Relaxed point defects in Ag2ZnGeTe2Se2 (P1)

Each is one defect in a periodic cell, named by the atoms that it adds and removes. Nearby atoms may have rearranged, and its site needn't be the most stable one. Unless it was free, the lattice is the bulk crystal's, which may come from another functional.

One Se vacancy (Ag12Ge6Se11Te12Zn6, charge +2), relaxed in r2SCAN+rVV10:
47
Lattice="3.1293 -9.1673 5.6788 -3.0103 9.2736 5.7853 -12.2831 -0.0013 -0.1274" pbc="T T T"
Se -4.642 1.317 1.315
Te -7.772 -1.44 1.384
Te -1.5 -1.402 1.374
Ag -9.338 -3.217 2.825
Ag -3.177 -3.058 2.785
Zn -5.996 -0.092 2.773
Ag -3.446 3.014 2.773
Zn -0.257 -0.293 3.333
Ag -9.048 3.568 3.29
Te -7.353 -4.603 4.141
Te -1.321 -4.509 4.215
Se -4.668 -1.502 4.248
Te -7.479 1.578 4.209
Te -1.354 1.814 4.192
Se -10.823 -1.568 4.25
Se -4.69 4.644 4.342
Se -10.935 4.774 4.406
Ag -9.532 -5.704 5.25
Ag -3.017 -6.216 5.536
Ge -6.035 -2.915 5.617
Ag -2.981 0.058 5.583
Ge 0.065 -9.034 5.652
Ag -9.208 -0.006 5.651
Ge -6.08 3.228 5.688
Ge -12.237 3.257 5.731
Ag -9.074 6.118 5.741
Ag -2.947 6.113 5.695
Ge 0.025 -2.915 5.765
Te -4.493 -4.443 7.034
Se -7.577 -1.675 6.97
Se -1.508 -1.613 7.055
Te -4.521 1.755 7.145
Se -7.522 4.491 7.119
Te -10.732 1.723 7.151
Se -1.477 4.514 7.196
Te 1.466 -4.366 7.346
Ag -6.069 -0.086 8.346
Zn -8.933 -3.015 8.439
Zn -2.826 -3.057 8.526
Ag -0.126 -0.037 8.547
Zn -8.893 3.031 8.475
Zn -2.822 3.102 8.649
Te -10.468 -1.357 9.832
Se -7.523 1.512 9.821
Te -4.308 -1.413 9.953
Se -1.509 1.594 10.058
Ge -8.922 0.186 11.204

One Se vacancy (Ag12Ge6Se11Te12Zn6, charge -2), loosely relaxed in r2SCAN+rVV10:
47
Lattice="3.1293 -9.1673 5.6788 -3.0103 9.2736 5.7853 -12.2831 -0.0013 -0.1274" pbc="T T T"
Ge -3.042 0.112 0.042
Se -10.681 1.392 1.161
Te -7.713 -1.412 1.317
Se -4.618 1.373 1.393
Te -1.445 -1.293 1.571
Ag -3.125 -3.117 2.784
Zn -6.043 -0.018 2.837
Ag -9.271 2.883 2.809
Zn -11.357 -0.291 2.916
Ag -9.804 -2.43 2.961
Ag -3.186 2.859 3.022
Te -7.659 -4.345 3.959
Te -1.054 1.457 4.152
Se -10.763 4.578 4.249
Te -1.174 -4.363 4.295
Se -4.687 -1.533 4.255
Se -4.692 4.616 4.329
Te -7.59 1.431 4.419
Ag -9.884 -0.65 5.119
Ge -6.014 -9.002 5.494
Ag -9.148 -6.014 5.594
Ag -2.953 -6.034 5.624
Ge -6.169 -2.893 5.571
Ge -12.227 3.209 5.623
Ge 0.371 -2.566 5.725
Ag -2.906 0.037 5.658
Ge -6.107 3.204 5.699
Ag -9.117 6.126 5.655
Ag -2.995 6.154 5.805
Se -7.77 -1.629 6.886
Te -10.657 1.59 6.958
Te -4.665 -4.387 7.115
Se -7.581 4.505 7.125
Se -13.598 4.567 7.13
Se -1.483 -1.653 7.16
Te -4.51 1.733 7.164
Te 1.49 -4.471 7.304
Ag -6.33 -0.009 8.37
Zn -8.967 -3.145 8.457
Zn -9.097 3.117 8.472
Zn -2.856 -3.012 8.572
Ag -0.156 0.077 8.599
Zn -2.852 3.201 8.632
Te -10.439 -1.381 9.823
Te -4.366 -1.317 9.93
Se -7.655 1.707 9.909
Se -1.576 1.661 10.115

One Se vacancy (Ag12Ge6Se11Te12Zn6, charge +1, atomic moments summing to 0.7 μB), relaxed in r2SCAN+rVV10:
47
Lattice="3.1293 -9.1673 5.6788 -3.0103 9.2736 5.7853 -12.2831 -0.0013 -0.1274" pbc="T T T"
Te -7.794 -1.398 1.339
Se -4.639 1.307 1.324
Te -1.504 -1.417 1.367
Zn -6.024 -0.14 2.747
Ag -9.29 -3.199 2.795
Ag -3.187 -3.082 2.778
Ag -3.426 3.015 2.764
Zn -0.248 -0.298 3.314
Ag -9.037 3.533 3.271
Te -7.333 -4.621 4.122
Te -1.313 -4.52 4.208
Se -10.811 -1.573 4.23
Se -4.668 -1.51 4.248
Te -7.452 1.57 4.208
Te -1.335 1.805 4.188
Se -4.673 4.645 4.338
Se -10.923 4.76 4.368
Ag -9.509 -5.724 5.223
Ag -3.027 -6.238 5.512
Ge 0.066 -9.032 5.645
Ge -6.043 -2.927 5.612
Ag -9.206 0.002 5.649
Ag -2.98 0.065 5.587
Ge -6.156 -8.818 5.661
Ge -6.062 3.226 5.69
Ge -12.211 3.259 5.721
Ag -9.107 6.147 5.741
Ag -2.91 6.131 5.663
Ge 0.037 -2.919 5.754
Te -4.483 -4.443 7.031
Se -7.59 -1.697 6.968
Se -1.501 -1.619 7.042
Se -7.537 4.484 7.091
Te -10.722 1.727 7.164
Te -4.532 1.74 7.162
Se -1.459 4.512 7.187
Te 1.492 -4.383 7.307
Ag -6.122 -0.101 8.377
Zn -2.813 -3.057 8.524
Zn -8.996 -2.967 8.483
Zn -8.826 2.992 8.511
Ag -0.091 -0.075 8.553
Zn -2.818 3.094 8.626
Te -4.3 -1.415 9.943
Te -10.432 -1.301 9.886
Se -7.57 1.468 9.884
Se -1.504 1.579 10.033

One Se vacancy (Ag12Ge6Se11Te12Zn6, charge -1, atomic moments summing to 0.7 μB), loosely relaxed in r2SCAN+rVV10:
47
Lattice="3.1293 -9.1673 5.6788 -3.0103 9.2736 5.7853 -12.2831 -0.0013 -0.1274" pbc="T T T"
Se -10.692 1.377 1.212
Te -7.789 -1.435 1.409
Se -4.625 1.347 1.362
Te -1.472 -1.327 1.588
Ag -3.179 -3.141 2.801
Zn -6.027 -0.032 2.845
Ag -9.269 2.91 2.816
Zn -11.545 -0.259 2.902
Ag -3.251 2.881 2.975
Ag -9.889 -2.42 3.079
Te -7.636 -4.362 3.96
Te -1.093 1.545 4.141
Te -1.175 -4.403 4.254
Se -4.673 -1.529 4.271
Se -10.734 4.613 4.262
Se -4.679 4.638 4.339
Te -7.561 1.456 4.396
Ag -10.01 -0.59 5.161
Ge -6.039 -9.022 5.523
Ag -9.115 -6.019 5.602
Ag -2.972 -6.047 5.616
Ge -6.162 -2.892 5.575
Ge 0.408 -2.692 5.647
Ag -2.892 0.056 5.645
Ge -12.196 3.254 5.628
Ge 0.111 -9.049 5.701
Ge -6.089 3.211 5.692
Ag -9.123 6.193 5.698
Ag -2.973 6.158 5.836
Se -7.771 -1.616 6.867
Se -1.396 -1.666 7.049
Te -10.66 1.607 6.966
Te -4.648 -4.382 7.11
Se -7.576 4.497 7.104
Se -13.584 4.571 7.146
Te -4.51 1.733 7.165
Te 1.527 -4.473 7.305
Ag -6.309 -0.027 8.363
Zn -8.933 -3.108 8.471
Zn -2.811 -3.009 8.512
Zn -9.059 3.1 8.484
Ag -0.146 0.057 8.571
Zn -2.812 3.166 8.615
Te -10.452 -1.385 9.826
Te -4.325 -1.336 9.915
Se -7.655 1.659 9.927
Se -1.533 1.65 10.106

One Te vacancy (Ag12Ge6Se12Te11Zn6, charge -2), loosely relaxed in r2SCAN+rVV10:
47
Lattice="3.1293 -9.1673 5.6788 -3.0103 9.2736 5.7853 -12.2831 -0.0013 -0.1274" pbc="T T T"
Ge -9.263 0.012 -0.061
Se -10.763 1.264 1.323
Te -7.738 -1.529 1.392
Te -1.572 -1.513 1.424
Se -4.517 1.223 1.396
Ag -3.414 -3.101 2.77
Ag -3.085 2.882 2.789
Zn -6.006 -0.151 2.862
Zn 0.045 -0.079 2.913
Ag -9.361 -3.173 2.958
Se -10.015 4.963 3.18
Ag -10.11 2.444 3.643
Te -7.312 1.993 3.738
Te -7.352 -4.479 4.329
Te -1.525 -4.476 4.333
Se -10.896 -1.499 4.277
Se -4.74 -1.514 4.309
Se -4.524 4.564 4.323
Te -1.202 1.706 4.372
Ag -9.028 0.42 5.318
Ag -2.849 -6.536 5.481
Ag -3.174 0.176 5.488
Ag -9.45 5.953 5.519
Ge 0.117 -9.119 5.62
Ag -9.157 -6.121 5.595
Ge -12.074 3.738 5.556
Ge -6.121 3.302 5.681
Ge 0.02 -2.907 5.766
Ag -2.882 6.079 5.823
Ge -5.784 -3.053 6.122
Se -7.614 -1.398 6.648
Se -1.566 -1.595 7.038
Te -10.753 1.794 7.004
Se -7.711 4.487 7.041
Te -10.714 -4.335 7.132
Te -4.67 1.774 7.211
Se -1.524 4.503 7.395
Zn -8.732 -2.826 8.247
Ag -6.363 -0.037 8.467
Ag -0.065 0.017 8.507
Zn -9.142 3.092 8.584
Zn -2.956 3.163 8.736
Zn -2.43 -2.78 8.908
Te -10.43 -1.483 9.8
Te -4.381 -1.439 9.951
Se -7.783 1.575 10.033
Se -1.542 1.611 10.059

One Te vacancy (Ag12Ge6Se12Te11Zn6, charge -3, atomic moments summing to 0.7 μB), loosely relaxed in r2SCAN+rVV10:
47
Lattice="3.1293 -9.1673 5.6788 -3.0103 9.2736 5.7853 -12.2831 -0.0013 -0.1274" pbc="T T T"
Ge -9.287 -0.025 -0.082
Te -7.718 -1.614 1.262
Se -10.752 1.258 1.29
Te -1.505 -1.527 1.446
Se -4.483 1.174 1.374
Ag -3.111 2.905 2.735
Ag -3.362 -3.061 2.832
Zn -6.116 -0.142 2.799
Zn -12.221 -0.024 2.797
Ag -9.273 -3.098 3.015
Se -10.039 4.909 3.02
Te -7.414 2.017 3.389
Ag -10.208 2.434 3.731
Se -10.916 -1.469 4.3
Se -4.768 -1.419 4.256
Se -4.533 4.566 4.303
Te -7.348 -4.478 4.411
Te -1.56 -4.533 4.402
Te -1.188 1.803 4.359
Ag -8.884 0.461 5.261
Ag -3.185 0.264 5.446
Ag -9.559 5.701 5.442
Ag -2.997 -6.515 5.643
Ag -9.183 -6.131 5.636
Ge -6.227 3.227 5.654
Ge -12.088 3.782 5.69
Ge -0.022 -2.888 5.763
Ag -2.869 5.972 5.841
Ge -5.721 -2.982 6.084
Se -7.553 -1.322 6.653
Se -1.597 -1.548 7.019
Te -10.687 1.792 6.997
Te -10.72 -4.28 7.114
Se -7.766 4.592 7.122
Te -4.593 1.772 7.286
Se -1.493 4.513 7.533
Zn -8.706 -2.771 8.203
Ag -6.265 -0.031 8.522
Ag -0.015 0.02 8.479
Zn -9.118 3.158 8.596
Zn -2.945 3.102 8.805
Zn -2.408 -2.796 8.876
Te -10.442 -1.541 9.79
Te -4.381 -1.556 10.026
Se -7.801 1.551 10.031
Se -1.503 1.564 10.098
Ge -2.871 0.082 11.406

One Ag vacancy (Ag11Ge6Se12Te12Zn6, charge -1), relaxed in r2SCAN+rVV10:
47
Lattice="3.1293 -9.1673 5.6788 -3.0103 9.2736 5.7853 -12.2831 -0.0013 -0.1274" pbc="T T T"
Se -4.62 1.364 1.34
Te -7.671 -1.422 1.351
Se -10.501 1.459 1.445
Te -1.564 -1.344 1.487
Ag -9.37 -3.092 2.73
Zn -12.038 0.058 2.696
Ag -3.232 -3.137 2.794
Ag -3.229 3.003 2.817
Zn -6.028 0.008 2.874
Te -7.53 1.854 4.006
Te -7.456 -4.507 4.147
Se -10.72 4.465 4.079
Te -1.33 -4.537 4.24
Se -10.822 -1.485 4.204
Se -4.688 -1.507 4.28
Te -1.305 1.638 4.27
Se -4.638 4.634 4.334
Ag -9.085 0.161 5.513
Ge -6.092 -9.032 5.621
Ge 0.055 -9.029 5.645
Ge -12.175 3.297 5.584
Ag -9.238 6.086 5.555
Ag -9.037 -6.214 5.683
Ge -6.068 -2.902 5.688
Ge 0.081 -2.894 5.704
Ag -3.023 0.028 5.705
Ge -6.077 3.23 5.66
Ag -3.139 -6 5.766
Ag -3.018 6.21 5.758
Se -7.647 -1.601 6.963
Te -10.694 -4.405 7.062
Se -1.485 -1.7 7.091
Te -10.724 1.748 7.11
Se -7.59 4.502 7.052
Se -1.436 4.515 7.131
Te -4.606 1.736 7.209
Te -4.835 -4.493 7.331
Zn -2.876 -3.168 8.49
Zn -8.892 -3.062 8.506
Ag -6.276 -0.041 8.545
Zn -8.956 3.104 8.549
Ag -0.128 -0.006 8.557
Zn -2.809 3.106 8.605
Te -10.436 -1.376 9.842
Te -4.288 -1.405 9.916
Se -7.672 1.622 10.029
Se -1.51 1.631 10.086

One Zn vacancy (Ag12Ge6Se12Te12Zn5, charge -2), relaxed in r2SCAN+rVV10:
47
Lattice="3.1293 -9.1673 5.6788 -3.0103 9.2736 5.7853 -12.2831 -0.0013 -0.1274" pbc="T T T"
Se -4.612 1.389 1.347
Te -7.725 -1.382 1.394
Se -10.797 1.162 1.398
Te -1.495 -1.099 1.613
Ag -3.094 -3.038 2.635
Ag -9.492 2.951 2.697
Ag -9.444 -3.052 2.821
Zn -5.957 -0.035 2.814
Ag -3.187 2.854 3.028
Te -7.484 -4.501 4.137
Se -11.02 -1.47 4.11
Te -1.04 1.543 4.084
Te -1.327 -4.515 4.226
Se -4.636 -1.536 4.246
Te -7.481 1.64 4.194
Se -10.8 4.637 4.282
Se -4.63 4.64 4.341
Ag -9.312 -0.053 5.53
Ag -2.897 0.144 5.534
Ge -6.118 -8.984 5.611
Ag -3.063 -6.107 5.647
Ge -6.077 -2.878 5.632
Ge -12.308 3.247 5.589
Ge 0.059 -9.078 5.687
Ag -9.024 -6.207 5.705
Ge 0.153 -2.908 5.695
Ge -6.062 3.244 5.688
Ag -9.157 6.189 5.696
Ag -3.155 6.307 5.883
Se -1.444 -1.66 7.041
Se -7.644 -1.639 6.988
Te -4.537 1.714 7.144
Te -10.749 1.777 7.115
Se -7.555 4.509 7.087
Te -4.629 -4.402 7.179
Se -1.473 4.543 7.157
Te 1.535 -4.482 7.252
Zn -8.979 -3.071 8.49
Zn -2.784 -3.043 8.528
Ag -6.252 0.002 8.465
Zn -8.983 3.117 8.532
Ag -0.128 0.002 8.588
Zn -2.826 3.116 8.619
Te -10.469 -1.392 9.887
Te -4.321 -1.382 9.896
Se -7.679 1.618 9.964
Se -1.56 1.626 10.096

One Ge vacancy (Ag12Ge5Se12Te12Zn6, charge -4), loosely relaxed in r2SCAN+rVV10:
47
Lattice="3.1293 -9.1673 5.6788 -3.0103 9.2736 5.7853 -12.2831 -0.0013 -0.1274" pbc="T T T"
Te -7.793 -1.075 1.224
Se -10.584 1.22 1.227
Se -4.569 1.364 1.357
Te -1.549 -1.351 1.469
Ag -9.161 -2.95 2.594
Ag -3.213 -3.16 2.719
Zn -5.956 -0.234 2.722
Zn -12.038 0.174 2.708
Ag -9.543 2.931 2.796
Ag -3.205 3.039 2.844
Te -7.462 -4.509 4.121
Se -10.812 -1.497 4.145
Te -7.409 1.596 4.129
Te -1.318 -4.529 4.216
Se -4.633 -1.58 4.303
Se -4.669 4.645 4.325
Se -10.856 4.654 4.265
Te -1.354 1.636 4.352
Ag -3.118 -6.171 5.498
Ge 0.069 -9.034 5.636
Ag -2.964 6.284 5.585
Ag -8.952 -6.311 5.668
Ge -6.128 -2.911 5.674
Ge 0.102 -2.881 5.688
Ag -9.175 0.046 5.653
Ge -6.086 3.214 5.665
Ge -12.204 3.267 5.685
Ag -3.075 -0.001 5.757
Ag -9.33 6.28 5.844
Te -10.672 -4.528 6.915
Se -7.618 4.538 6.964
Se -7.639 -1.688 7.091
Se -1.487 -1.691 7.091
Te -4.634 -4.446 7.183
Te -10.731 1.775 7.216
Te -4.607 1.751 7.233
Se -1.434 4.561 7.178
Zn -9.224 -3.056 8.54
Zn -2.89 -3.05 8.566
Ag 0.006 -0.189 8.631
Ag -6.422 0.111 8.613
Zn -8.772 3.123 8.611
Zn -2.785 3.112 8.606
Te -4.38 -1.359 9.926
Te -10.302 -1.286 9.959
Se -1.505 1.566 10.014
Se -7.843 1.612 10.114

One Ge vacancy (Ag12Ge5Se12Te12Zn6, charge -3, atomic moments summing to 0.7 μB), relaxed in r2SCAN+rVV10:
47
Lattice="3.1293 -9.1673 5.6788 -3.0103 9.2736 5.7853 -12.2831 -0.0013 -0.1274" pbc="T T T"
Te -7.859 -1.194 1.213
Se -10.535 1.171 1.187
Se -4.583 1.377 1.337
Te -1.542 -1.346 1.486
Ag -3.203 -3.149 2.748
Ag -9.205 -3.005 2.667
Zn -6.041 -0.128 2.679
Zn -12.014 0.185 2.702
Ag -9.55 2.931 2.736
Ag -3.211 3.027 2.84
Te -7.455 -4.527 4.127
Te -7.441 1.649 4.13
Te -1.327 -4.532 4.242
Se -10.822 -1.492 4.157
Se -4.7 -1.534 4.226
Te -1.354 1.62 4.344
Se -10.845 4.627 4.258
Se -4.652 4.658 4.319
Ag -3.142 -6.209 5.483
Ge 0.069 -9.052 5.647
Ag -9.168 0.041 5.637
Ag -2.954 6.252 5.648
Ag -8.941 -6.287 5.733
Ge -6.12 -2.892 5.653
Ge 0.098 -2.877 5.698
Ag -3.089 -0.047 5.732
Ge -6.06 3.233 5.674
Ge -12.217 3.256 5.68
Ag -9.297 6.25 5.779
Te -10.679 -4.494 6.956
Se -7.597 4.543 6.985
Te -4.627 -4.437 7.148
Se -7.624 -1.668 7.073
Se -1.457 -1.659 7.124
Te -4.588 1.744 7.227
Te -10.699 1.789 7.194
Se -1.439 4.541 7.191
Zn -9.144 -3.045 8.542
Zn -2.882 -3.05 8.556
Ag -0.002 -0.1 8.639
Ag -6.418 0.125 8.6
Zn -8.756 3.116 8.618
Zn -2.786 3.107 8.632
Te -4.374 -1.349 9.905
Te -10.318 -1.307 9.968
Se -7.881 1.559 10.124
Se -1.494 1.591 10.077

One interstitial Se atom (Ag12Ge6Se13Te12Zn6, charge -2), relaxed in r2SCAN+rVV10:
49
Lattice="3.1293 -9.1673 5.6788 -3.0103 9.2736 5.7853 -12.2831 -0.0013 -0.1274" pbc="T T T"
Ge -9.306 0.248 0.122
Se -4.534 1.37 1.332
Te -1.434 -1.253 1.369
Te -7.593 -1.611 1.57
Se -11.392 2.131 1.801
Ag -9.065 2.908 2.495
Ag -3.123 -3.039 2.569
Zn -5.855 -0.169 2.748
Ag -3.093 3.001 2.857
Zn -12.217 0.172 2.953
Ag -9.08 -3.423 3.052
Se -10.829 -1.545 4.102
Te -7.396 1.521 4.127
Se -10.706 4.46 4.14
Te -1.394 -4.43 4.225
Se -4.436 -1.472 4.235
Se -4.637 4.577 4.323
Ag -10.11 -5.723 4.475
Te -7.283 -4.825 4.551
Te -1.521 1.588 4.633
Se -8.502 -7.779 5.229
Ge -5.945 -2.833 5.526
Ag -3.044 -6.227 5.575
Ag -9.237 0.017 5.568
Ge -12.183 3.27 5.649
Ag -2.987 6.233 5.598
Ge 0.062 -2.843 5.724
Ge -6.131 3.206 5.652
Ag -9.332 5.961 5.741
Ag -3.217 -0.077 6.058
Te -10.673 -4.476 6.884
Se -7.527 -1.63 6.911
Se -13.626 4.667 7.022
Te -4.413 -4.303 7.081
Te -10.673 1.773 7.148
Se -7.581 4.487 7.068
Se -1.347 -1.591 7.185
Te -4.667 1.874 7.282
Zn -8.795 -3.181 8.33
Ag -6.125 -0.16 8.514
Zn -2.9 3.397 8.477
Zn -2.73 -3.018 8.597
Ag -12.088 -0.104 8.623
Zn -8.825 3.042 8.615
Se -2.044 1.258 9.438
Te -10.156 -1.594 9.831
Se -7.585 1.461 9.96
Te -4.404 -1.622 10.053
Ge -3.028 0.169 11.348

One interstitial Se atom (Ag12Ge6Se13Te12Zn6, charge -1, atomic moments summing to 0.7 μB), relaxed in r2SCAN+rVV10:
49
Lattice="3.1293 -9.1673 5.6788 -3.0103 9.2736 5.7853 -12.2831 -0.0013 -0.1274" pbc="T T T"
Se -4.546 1.386 1.338
Te -1.438 -1.249 1.435
Te -7.781 -1.438 1.615
Se -11.284 2.074 1.838
Ag -3.112 -3.063 2.595
Ag -9.061 3.028 2.651
Zn -5.907 -0.074 2.76
Ag -3.111 2.978 2.894
Ag -9.128 -3.421 3.036
Zn -12.181 0.165 3.002
Te -1.389 -4.462 4.222
Se -10.826 -1.564 4.153
Se -4.527 -1.501 4.178
Te -7.412 1.552 4.197
Se -10.727 4.519 4.211
Se -4.625 4.601 4.324
Te -7.25 -4.783 4.459
Ag -9.983 -5.762 4.557
Te -1.517 1.578 4.647
Se -8.295 -7.985 5.319
Ge -5.954 -2.85 5.55
Ge 0.013 -9.09 5.604
Ag -3.056 -6.225 5.585
Ag -9.264 0.02 5.601
Ge 0.044 -2.873 5.729
Ge -12.214 3.277 5.669
Ge -6.125 3.262 5.657
Ag -3.013 6.239 5.681
Ag -9.429 6.146 5.798
Ag -3.285 -0.105 5.988
Se -7.542 -1.661 6.9
Te 1.578 -4.527 7.024
Se -13.662 4.65 7.045
Se -7.608 4.573 7.016
Te -4.416 -4.311 7.082
Se -1.401 -1.601 7.142
Te -10.682 1.804 7.162
Te -4.68 1.88 7.259
Zn -8.781 -3.28 8.247
Ag -6.066 -0.204 8.451
Ag -12.095 -0.132 8.504
Zn -8.803 3.095 8.531
Zn -2.896 3.318 8.503
Zn -2.738 -3.014 8.605
Se -1.885 1.324 9.572
Te -10.232 -1.703 9.697
Se -7.527 1.493 9.837
Te -4.378 -1.584 10.076
Ge -9.104 0.193 11.218

One interstitial Te atom (Ag12Ge6Se12Te13Zn6, charge -2), relaxed in r2SCAN+rVV10:
49
Lattice="3.1293 -9.1673 5.6788 -3.0103 9.2736 5.7853 -12.2831 -0.0013 -0.1274" pbc="T T T"
Ge -9.293 0.176 0.131
Se -4.51 1.393 1.289
Te -1.402 -1.221 1.352
Te -7.553 -1.569 1.584
Se -11.329 2.156 1.951
Ag -3.075 -3.024 2.535
Ag -8.984 2.993 2.526
Zn -5.794 -0.127 2.745
Ag -3.093 3.011 2.842
Ag -9.056 -3.35 3.041
Zn -12.235 0.184 3.011
Se -10.85 -1.546 4.115
Te -7.391 1.508 4.125
Te -1.377 -4.451 4.219
Se -4.369 -1.445 4.201
Se -10.687 4.493 4.189
Se -4.639 4.566 4.342
Ag -10.256 -5.613 4.394
Te -7.333 -4.838 4.571
Te -1.56 1.604 4.662
Te -8.638 -7.73 5.208
Ag -3.066 -6.239 5.543
Ge -5.931 -2.814 5.458
Ag -9.229 -0.006 5.565
Ge -12.189 3.276 5.647
Ag -2.981 6.226 5.605
Ge 0.065 -2.868 5.736
Ge -6.152 3.204 5.658
Ag -9.293 5.939 5.806
Ag -3.238 -0.085 6.091
Te -10.654 -4.472 6.909
Se -7.504 -1.62 6.894
Te -4.38 -4.277 7.024
Se -13.615 4.671 7.048
Te -10.667 1.77 7.128
Se -7.57 4.462 7.131
Se -1.361 -1.616 7.175
Te -4.72 1.851 7.298
Zn -8.743 -3.173 8.328
Zn -2.935 3.364 8.417
Ag -12.054 -0.155 8.545
Zn -2.731 -3.045 8.604
Ag -6.148 -0.192 8.559
Zn -8.863 3.024 8.654
Se -2.122 1.158 9.328
Te -10.147 -1.623 9.832
Se -7.611 1.435 9.977
Te -4.412 -1.654 10.052
Ge -3.031 0.15 11.314

One interstitial Te atom (Ag12Ge6Se12Te13Zn6, charge -1, atomic moments summing to 0.7 μB), loosely relaxed in r2SCAN+rVV10:
49
Lattice="3.1293 -9.1673 5.6788 -3.0103 9.2736 5.7853 -12.2831 -0.0013 -0.1274" pbc="T T T"
Se -4.532 1.404 1.31
Te -1.428 -1.228 1.444
Te -7.754 -1.43 1.612
Se -11.251 2.119 1.992
Ag -3.095 -3.058 2.569
Zn -5.873 -0.051 2.744
Ag -9.008 3.106 2.681
Ag -3.106 2.98 2.898
Ag -9.083 -3.405 3.042
Zn -12.196 0.174 3.064
Se -4.482 -1.474 4.141
Te -1.393 -4.457 4.216
Se -10.822 -1.573 4.152
Te -7.407 1.548 4.18
Se -10.716 4.562 4.241
Ag -10.134 -5.681 4.415
Se -4.616 4.59 4.353
Te -7.276 -4.822 4.533
Te -1.543 1.586 4.683
Te -8.44 -7.894 5.27
Ge -5.947 -2.819 5.502
Ag -3.063 -6.222 5.574
Ag -9.241 0.001 5.589
Ge 0.061 -2.891 5.731
Ge -6.14 3.247 5.665
Ge -12.207 3.286 5.661
Ag -3.006 6.243 5.697
Ag -9.386 6.126 5.846
Ag -3.293 -0.124 6.005
Se -7.529 -1.643 6.9
Te 1.597 -4.556 7.007
Te -4.39 -4.276 7.047
Se -1.393 -1.62 7.135
Te -10.664 1.797 7.125
Se -7.607 4.537 7.064
Se -13.642 4.657 7.063
Te -4.703 1.855 7.265
Zn -8.76 -3.283 8.227
Zn -2.946 3.338 8.448
Ag -12.076 -0.151 8.451
Ag -6.069 -0.234 8.493
Zn -2.713 -3.042 8.608
Zn -8.83 3.064 8.58
Se -1.977 1.266 9.48
Te -10.226 -1.732 9.687
Se -7.528 1.457 9.869
Te -4.372 -1.626 10.078
Ge -9.092 0.156 11.247
Ge -3.009 0.165 11.371

One interstitial Zn atom (Ag12Ge6Se12Te12Zn7, charge +1, atomic moments summing to 0.7 μB), relaxed in r2SCAN+rVV10:
49
Lattice="3.1293 -9.1673 5.6788 -3.0103 9.2736 5.7853 -12.2831 -0.0013 -0.1274" pbc="T T T"
Se -10.799 1.393 1.193
Se -4.627 1.41 1.283
Te -7.589 -1.534 1.549
Te -1.533 -1.295 1.482
Ag -9.445 -3.133 2.737
Ag -3.169 -3.108 2.735
Ag -9.398 2.987 2.746
Zn -5.879 -0.026 2.809
Ag -3.217 2.984 2.755
Zn -12.091 0.029 2.855
Te -7.426 1.644 4.134
Te -7.33 -4.5 4.169
Te -1.287 -4.483 4.174
Se -10.762 -1.472 4.232
Se -4.547 -1.469 4.247
Se -10.813 4.623 4.221
Te -1.322 1.69 4.278
Se -4.574 4.581 4.324
Ag -9.285 -6.113 5.465
Ge 0.08 -8.993 5.643
Ge -6.052 -2.704 5.639
Ag -9.178 0.152 5.64
Ge -12.213 3.285 5.642
Ag -9.211 6.144 5.632
Ag -3.054 -5.95 5.683
Ge 0.079 -2.869 5.681
Ag -3.06 0.138 5.709
Ge -6.056 3.252 5.654
Ge -12.175 9.186 5.689
Zn -5.941 -6.158 5.755
Ag -3.061 6.175 5.801
Se -7.67 -1.586 7.014
Se -1.505 -1.644 6.997
Se -7.531 4.584 6.975
Te 1.55 -4.412 7.144
Te -4.618 -4.234 7.24
Te -10.752 1.79 7.183
Te -4.623 1.777 7.222
Se -1.459 4.513 7.15
Zn -8.992 -3.083 8.449
Zn -8.847 3.132 8.355
Ag -6.163 -0.09 8.472
Ag -0.112 -0.077 8.507
Zn -2.822 3.111 8.6
Zn -2.616 -2.948 8.699
Te -10.54 -1.5 9.786
Te -4.288 -1.399 9.974
Se -1.537 1.566 9.958
Se -7.626 1.709 9.956

One interstitial Ge atom (Ag12Ge7Se12Te12Zn6, charge +2), loosely relaxed in r2SCAN+rVV10:
49
Lattice="3.1293 -9.1673 5.6788 -3.0103 9.2736 5.7853 -12.2831 -0.0013 -0.1274" pbc="T T T"
Ge -9.277 0.045 -0.014
Se -10.76 1.338 1.322
Te -7.722 -1.457 1.395
Te -1.493 -1.468 1.43
Se -4.464 1.229 1.438
Ag -9.459 -3.139 2.708
Ag -9.396 3.045 2.712
Zn -12.118 -0.053 2.786
Zn -6.072 -0.012 2.803
Ag -3.213 3.014 2.838
Ag -3.209 -2.923 2.933
Te -1.254 -4.505 4.241
Te -7.501 -4.428 4.185
Se -10.802 -1.519 4.218
Te -1.312 1.634 4.25
Te -7.505 1.697 4.163
Se -10.818 4.632 4.243
Se -4.665 4.619 4.26
Ge -4.228 -4.833 4.406
Se -4.761 -1.386 4.355
Ag -2.636 -6.688 5.33
Ge 0.114 -9.141 5.639
Ag -9.121 -6.133 5.609
Ag -9.213 0.105 5.603
Ge -12.217 3.244 5.613
Ge -6.089 3.29 5.65
Ag -9.163 6.191 5.586
Ge -6.245 -2.705 5.733
Ag -3.018 0.089 5.727
Ag -3.01 6.075 5.702
Ge 0.11 -2.834 5.793
Se -7.557 4.614 7.021
Te -4.637 -4.287 7.102
Se -1.455 -1.59 7.086
Se -7.748 -1.525 7.122
Se -1.464 4.469 7.126
Te 1.561 -4.414 7.215
Te -10.766 1.765 7.157
Te -4.644 1.768 7.181
Zn -9.038 3.216 8.405
Zn -9.027 -3.056 8.546
Zn -2.763 -3.004 8.549
Zn -2.798 3.003 8.54
Ag -0.145 0.038 8.627
Ag -6.288 0.076 8.555
Te -10.52 -1.376 9.877
Te -4.327 -1.362 9.857
Se -7.827 1.605 10.014
Se -1.552 1.631 10.122
